Relaxed point defects in Cu2CdSnTeSe3 (Cm)

Each is one defect in a periodic cell, named by the atoms that it adds and removes. Nearby atoms may have rearranged, and its site needn't be the most stable one. Unless it was free, the lattice is the bulk crystal's, which may come from another functional.

One Cu vacancy (Cd6Cu11Se18Sn6Te6), relaxed in r2SCAN+rVV10:
47
Lattice="-4.1415 -8.3652 5.8175 -8.4361 4.1826 -5.8178 25.1553 -8.3652 0.0005" pbc="T T T"
Se 6.24 -2.139 -4.601
Se -6.345 2.052 -4.618
Sn 6.218 -4.192 -3.007
Cd 10.526 -4.177 -3.024
Sn 14.539 -4.157 -3.022
Sn -6.398 0.021 -3.004
Cd -1.985 0.004 -2.994
Sn 1.955 -0.045 -2.978
Se 8.351 -8.369 -1.371
Se 16.769 -8.376 -1.351
Se 4.198 -4.165 -1.377
Se -4.194 -4.182 -1.342
Te -0.032 -4.192 -1.286
Te 8.353 -4.169 -1.257
Se 12.576 -4.226 -1.334
Te -4.233 0.016 -1.291
Se 0.032 0.085 -1.317
Te 12.49 -8.566 -1.174
Cu 12.597 -6.276 -0.066
Cu -0.003 -1.94 -0.057
Cu 0.001 -6.408 0.008
Cu 8.397 -6.401 0.014
Cu 16.759 -6.38 -0.015
Cu 4.206 -6.153 -0.022
Cu -4.158 -2.19 0.014
Cu 4.201 -2.188 0.003
Cu 8.399 -10.33 0.055
Cu 16.779 -10.337 0.073
Cu -4.182 -6.149 0.056
Se 10.511 -10.559 1.166
Se 18.896 -10.514 1.231
Se 6.271 -10.394 1.216
Se 23.081 -10.426 1.243
Se 14.651 -10.325 1.168
Se 6.289 -6.319 1.224
Se -6.295 -6.2 1.245
Se 2.11 -6.206 1.206
Se 10.506 -6.245 1.207
Se -2.08 -6.342 1.256
Cd 14.765 -12.462 2.707
Cd 10.568 -8.443 2.735
Cd 2.191 -8.357 2.776
Sn 6.236 -8.36 2.826
Sn 18.85 -12.531 2.875
Cd -2.096 -4.185 2.862
Te 12.587 -12.543 4.492
Te 0.013 -8.345 4.525
